Relaxed structures: I4mm Pb2ZrTiO6(110) [perovskite (100)] on Pnma CaZrO3(010)

1 cell of Pb2ZrTiO6(110) on 1 of CaZrO3(010), with [1-1-1] along [001]; the film is strained by +0.5% and −4.0% in the plane and +1.5% along its normal. The learned potential PET-MAD placed the film on the substrate, for up to three pairs of terminations. DFT then relaxed up to 6 Å on each side of the interface, with the rest of the substrate held and the rest of the film rigid, and the same atoms of each slab alone.

The interface (10 Ca, 60 O, 10 Pb, 5 Ti and 15 Zr atoms), relaxed in r2SCAN+rVV10:
100
Lattice="5.572 0 0 0 5.7655 0 0 0 51.84" pbc="T T F"
O 3.847 1.101 6.649
O 4.512 3.982 6.646
Zr 5.446 0.007 7.072
Zr 2.91 2.891 7.072
O 1.19 1.575 7.428
O 1.596 4.459 7.428
Ca 2.647 0.253 8.867
Ca 0.138 3.135 8.868
O 3.409 2.646 8.984
O 4.949 5.529 8.984
O 1.104 1.714 10.507
O 1.682 4.597 10.507
Zr 2.782 2.864 10.991
Zr 0.004 5.747 10.992
O 3.882 1.151 11.435
O 4.475 4.034 11.435
O 0.597 0.239 12.981
Ca 5.497 2.581 12.981
O 2.189 3.122 12.981
Ca 2.861 5.464 12.981
O 3.882 1.151 14.526
O 4.475 4.034 14.526
Zr 0 0 14.981
Zr 2.786 2.883 14.981
O 1.096 1.732 15.435
O 1.69 4.615 15.435
Ca 2.711 0.302 16.98
O 3.383 2.644 16.98
Ca 0.075 3.185 16.98
O 4.975 5.527 16.98
O 1.096 1.732 18.526
O 1.69 4.615 18.526
Zr 0 0 18.98
Zr 2.786 2.883 18.98
O 3.882 1.151 19.434
O 4.475 4.034 19.434
O 0.615 0.246 20.97
Ca 5.489 2.581 20.985
O 2.173 3.128 20.978
Ca 2.872 5.467 20.989
O 3.891 1.164 22.534
O 4.468 4.041 22.508
Zr 2.765 2.882 22.963
Zr 0.024 5.753 22.954
O 1.069 1.758 23.419
O 1.726 4.648 23.423
O 5.023 5.51 24.943
Ca 2.753 0.292 25.03
O 3.299 2.666 24.991
Ca 0.056 3.138 25.039
O 1.226 1.617 26.545
O 1.634 4.4 26.566
Ti 2.845 2.936 26.84
Zr 5.569 0.049 26.899
O 3.887 1.172 27.11
O 4.385 3.955 27.099
O 2.521 2.773 28.848
Pb 2.885 0.12 28.996
Pb 0.051 3.021 28.976
O 0.106 5.548 28.987
O 4.181 1.301 30.867
Zr 2.799 2.852 30.939
O 4.064 4.386 30.904
O 1.391 1.208 31.021
Ti 0.061 5.712 30.962
O 1.163 4.133 31.061
Pb 3.019 0.011 32.908
O 5.411 5.653 32.937
O 2.625 2.759 33.047
Pb 0.232 2.889 33.081
O 3.979 1.322 35.035
O 1.255 1.508 35.031
Ti 2.849 2.808 35.035
O 1.278 4.121 35.027
O 4.024 4.216 35.03
Zr 0.031 5.714 35.034
O 2.625 2.77 37.017
Pb 0.233 2.894 36.988
O 5.411 5.641 37.127
Pb 3.018 0.007 37.161
O 4.064 1.238 39.107
O 1.238 1.334 39.11
Zr 2.817 2.831 39.114
O 1.193 4.205 39.114
O 4.041 4.391 39.111
Ti 0.063 5.691 39.115
Pb 2.963 0.004 41.047
Pb 0.174 2.715 41.145
O 5.422 5.71 41.103
O 2.613 2.727 41.215
O 3.714 1.002 43.114
O 0.985 1.71 43.14
Ti 2.832 2.797 43.248
Zr 0.036 5.628 43.208
O 4.35 3.881 43.291
O 1.621 4.375 43.337
O 2.654 2.435 45.091
Pb 3.047 0.144 45.192
O 5.348 0.315 45.204
Pb 0.28 2.619 45.154

The strained slab of I4mm Pb2ZrTiO6(110) [perovskite (100)] alone (30 O, 10 Pb, 5 Ti and 5 Zr atoms), relaxed in r2SCAN+rVV10:
50
Lattice="5.572 0 0 0 5.7655 0 0 0 32" pbc="T T F"
O 1.379 1.447 6.84
O 1.399 4.156 6.839
O 4.138 4.15 6.849
O 4.101 1.389 6.91
Zr 0.033 5.687 6.928
Ti 2.802 2.815 7.024
Pb 0.052 2.82 8.509
O 2.721 2.805 8.84
O 5.507 5.639 8.9
Pb 2.941 5.747 8.939
O 1.415 1.168 10.906
O 4.205 1.338 10.909
Zr 2.814 2.822 10.945
O 3.977 4.464 10.894
Ti 0.063 5.674 10.94
O 1.139 4.128 10.977
Pb 3.02 0.01 12.868
O 5.413 5.651 12.897
O 2.626 2.757 13.007
Pb 0.233 2.888 13.041
O 3.98 1.32 14.995
O 1.256 1.506 14.992
Ti 2.85 2.807 14.995
O 1.28 4.119 14.987
O 4.025 4.215 14.99
Zr 0.033 5.712 14.995
Pb 0.234 2.892 16.948
O 2.627 2.768 16.977
Pb 3.019 0.005 17.121
O 5.412 5.64 17.087
O 4.066 1.236 19.067
O 1.239 1.332 19.07
Zr 2.819 2.829 19.074
O 1.194 4.203 19.075
O 4.042 4.389 19.072
Ti 0.065 5.689 19.075
Pb 2.964 0.002 21.007
Pb 0.176 2.713 21.105
O 5.424 5.708 21.064
O 2.614 2.725 21.175
O 3.715 1 23.074
O 0.986 1.708 23.101
Ti 2.833 2.796 23.208
Zr 0.037 5.626 23.169
O 4.351 3.879 23.251
O 1.622 4.373 23.297
O 2.656 2.433 25.051
Pb 0.282 2.617 25.114
Pb 3.049 0.142 25.152
O 5.349 0.314 25.164

The interface (10 Ca, 60 O, 10 Pb, 5 Ti and 15 Zr atoms), relaxed in r2SCAN+rVV10:
100
Lattice="5.572 0 0 0 5.7655 0 0 0 51.84" pbc="T T F"
O 3.321 2.58 6.71
O 5.037 5.459 6.71
Ca 2.929 0.346 6.889
Ca 5.432 3.229 6.89
O 1.045 1.763 8.23
O 1.741 4.645 8.228
Zr 0.021 0.01 8.645
Zr 2.767 2.892 8.645
O 3.823 1.065 9.069
O 4.538 3.946 9.066
O 0.596 0.247 10.688
Ca 5.514 2.579 10.693
O 2.19 3.131 10.688
Ca 2.843 5.461 10.694
O 3.882 1.151 12.218
O 4.475 4.034 12.218
Zr 0 0 12.672
Zr 2.786 2.883 12.672
O 1.096 1.732 13.126
O 1.69 4.615 13.126
Ca 2.711 0.302 14.672
O 3.383 2.644 14.672
Ca 0.075 3.185 14.672
O 4.975 5.527 14.672
O 1.096 1.732 16.217
O 1.69 4.615 16.217
Zr 0 0 16.671
Zr 2.786 2.883 16.671
O 3.882 1.151 17.125
O 4.475 4.034 17.125
O 0.597 0.239 18.671
Ca 5.497 2.581 18.671
O 2.189 3.122 18.671
Ca 2.861 5.464 18.671
O 3.884 1.153 20.22
O 4.474 4.035 20.202
Zr 2.782 2.887 20.659
Zr 0.006 5.761 20.661
O 1.093 1.739 21.098
O 1.701 4.626 21.087
Ca 2.71 0.32 22.661
O 3.387 2.649 22.687
Ca 0.087 3.177 22.681
O 4.97 5.495 22.675
O 1.662 4.503 24.038
O 1.166 1.594 24.059
Zr 5.571 0.067 24.619
Zr 2.784 2.984 24.621
O 3.68 0.931 24.966
O 4.723 3.787 25.011
O 1.664 2.676 26.524
O 0.943 5.492 26.52
Zr 2.757 0.637 26.845
Ti 5.467 3.522 26.858
O 4.368 2.141 27.207
O 3.963 4.891 27.226
O 0.261 3.785 28.764
Pb 5.543 0.501 28.907
O 2.476 0.85 28.888
Pb 2.753 3.413 28.851
O 4.056 2.138 30.835
O 4.006 5.082 30.769
Ti 2.76 0.706 30.883
Zr 5.571 3.57 30.889
O 1.36 2.15 30.975
O 1.25 5.22 30.982
Pb 0.218 0.653 32.837
O 2.611 0.777 32.866
Pb 3.003 3.541 33.01
O 5.396 3.672 32.976
Zr 2.803 0.716 34.964
O 1.223 2.214 34.959
O 4.049 2.309 34.956
Ti 0.048 3.622 34.964
O 4.026 4.922 34.961
O 1.178 5.108 34.964
Pb 3.004 3.536 36.917
O 5.397 3.66 36.946
Pb 0.217 0.658 37.09
O 2.61 0.789 37.056
Ti 2.834 0.739 39.044
O 1.24 2.039 39.041
O 3.964 2.225 39.044
Zr 0.016 3.599 39.044
O 4.009 5.096 39.039
O 1.263 5.192 39.036
Pb 0.162 0.66 40.976
O 2.621 0.72 41.033
Pb 2.945 3.715 41.074
O 5.384 3.703 41.144
O 0.913 5.428 43.043
Zr 2.807 0.802 43.138
O 3.756 4.72 43.07
O 1.549 2.549 43.22
Ti 0.031 3.633 43.177
O 4.392 2.055 43.267
O 5.426 3.995 45.02
O 2.547 0.349 45.133
Pb 0.246 0.521 45.121
Pb 3.051 3.811 45.084

The interface (10 Ca, 60 O, 10 Pb, 5 Ti and 15 Zr atoms), relaxed in r2SCAN+rVV10:
100
Lattice="5.572 0 0 0 5.7655 0 0 0 51.84" pbc="T T F"
O 3.321 2.58 6.716
O 5.037 5.459 6.716
Ca 2.929 0.346 6.895
Ca 5.432 3.229 6.896
O 1.045 1.763 8.236
O 1.741 4.645 8.234
Zr 0.021 0.01 8.651
Zr 2.767 2.892 8.651
O 3.823 1.065 9.075
O 4.538 3.946 9.072
O 0.596 0.247 10.694
Ca 5.514 2.579 10.699
O 2.19 3.131 10.694
Ca 2.843 5.461 10.7
O 3.882 1.151 12.224
O 4.475 4.034 12.224
Zr 0 0 12.678
Zr 2.786 2.883 12.678
O 1.096 1.732 13.132
O 1.69 4.615 13.132
Ca 2.711 0.302 14.678
O 3.383 2.644 14.678
Ca 0.075 3.185 14.678
O 4.975 5.527 14.678
O 1.096 1.732 16.223
O 1.69 4.615 16.223
Zr 0 0 16.677
Zr 2.786 2.883 16.677
O 3.882 1.151 17.131
O 4.475 4.034 17.131
O 0.597 0.239 18.677
Ca 5.497 2.581 18.677
O 2.189 3.122 18.677
Ca 2.861 5.464 18.677
O 3.885 1.147 20.214
O 4.473 4.032 20.219
Zr 2.778 2.873 20.667
Zr 0.007 5.759 20.671
O 1.086 1.735 21.132
O 1.698 4.615 21.139
Ca 2.724 0.285 22.709
O 3.369 2.629 22.66
Ca 0.061 3.176 22.704
O 4.998 5.523 22.673
O 1.128 1.665 24.235
O 1.654 4.55 24.262
Zr 2.811 2.904 24.633
Zr 5.547 0.033 24.655
O 3.796 1.033 24.908
O 4.556 3.923 24.902
O 2.545 2.728 26.75
O 0.171 5.609 26.818
Pb 2.838 0.141 26.866
Pb 5.551 3.098 26.87
O 4.222 4.262 28.682
Ti 0.042 0.006 28.812
O 4.094 1.22 28.761
Zr 2.789 2.891 28.83
O 1.308 1.319 28.93
O 1.292 4.271 28.983
Pb 2.95 0.152 30.836
O 5.373 5.637 30.806
O 2.729 2.723 30.925
Pb 0.189 3.019 30.92
O 3.992 1.348 32.895
O 1.268 1.534 32.892
Ti 2.862 2.834 32.896
O 1.292 4.147 32.888
O 4.037 4.242 32.891
Zr 0.045 5.739 32.895
Pb 0.246 2.92 34.849
O 2.639 2.796 34.878
Pb 3.031 0.032 35.022
O 5.424 5.667 34.988
O 4.078 1.264 36.968
O 1.251 1.359 36.971
Zr 2.831 2.857 36.975
O 1.206 4.231 36.975
O 4.054 4.416 36.972
Ti 0.076 5.717 36.976
Pb 3.032 0.037 38.929
O 5.425 5.678 38.958
O 2.638 2.784 39.068
Pb 0.245 2.915 39.102
O 3.937 1.276 40.995
Ti 2.866 2.82 41.026
O 4.2 4.084 41.049
O 1.413 4.233 41.044
Zr 0.034 5.732 41.025
O 1.198 1.605 41.069
Pb 0.184 2.89 43.002
O 2.719 2.794 43.065
O 5.528 5.7 43.122
Pb 2.855 5.734 43.475
Ti 0.034 5.72 44.94
Zr 2.832 2.835 45.036
O 1.366 1.294 45.122
O 4.199 1.299 45.117
O 1.33 4.301 45.08
O 4.181 4.357 45.13

The strained slab of I4mm Pb2ZrTiO6(110) [perovskite (100)] alone (30 O, 10 Pb, 5 Ti and 5 Zr atoms), relaxed in r2SCAN+rVV10:
50
Lattice="5.572 0 0 0 5.7655 0 0 0 32" pbc="T T F"
Pb 2.614 0.318 6.869
O 2.35 2.636 6.853
Pb 0.122 3.233 6.878
O 0.326 5.575 6.954
O 4.473 1.593 8.704
O 3.911 4.619 8.709
Ti 0.006 0.052 8.798
Zr 2.815 2.925 8.836
O 1.687 0.981 8.945
O 1.003 3.945 8.93
O 5.435 5.657 10.817
Pb 2.912 0.064 10.89
O 2.695 2.758 10.933
Pb 0.169 2.968 10.979
O 3.997 1.347 12.925
O 1.273 1.532 12.922
Ti 2.867 2.833 12.925
O 1.296 4.145 12.917
O 4.042 4.241 12.92
Zr 0.049 5.738 12.925
O 2.643 2.794 14.907
Pb 0.251 2.919 14.878
O 5.429 5.666 15.017
Pb 3.036 0.031 15.051
O 4.082 1.263 16.997
O 1.256 1.358 17
Zr 2.835 2.855 17.005
O 1.211 4.229 17.005
O 4.059 4.415 17.002
Ti 0.081 5.716 17.005
Pb 3.037 0.036 18.958
O 5.429 5.677 18.987
O 2.643 2.783 19.097
Pb 0.25 2.914 19.131
O 3.941 1.275 21.025
O 1.202 1.604 21.098
Ti 2.871 2.819 21.055
O 4.205 4.083 21.079
O 1.417 4.232 21.074
Zr 0.038 5.731 21.054
Pb 0.188 2.889 23.031
O 2.724 2.793 23.094
O 5.533 5.699 23.152
Pb 2.86 5.733 23.504
Ti 0.039 5.719 24.969
O 4.204 1.298 25.147
Zr 2.836 2.833 25.066
O 1.334 4.3 25.109
O 1.371 1.293 25.152
O 4.186 4.356 25.16
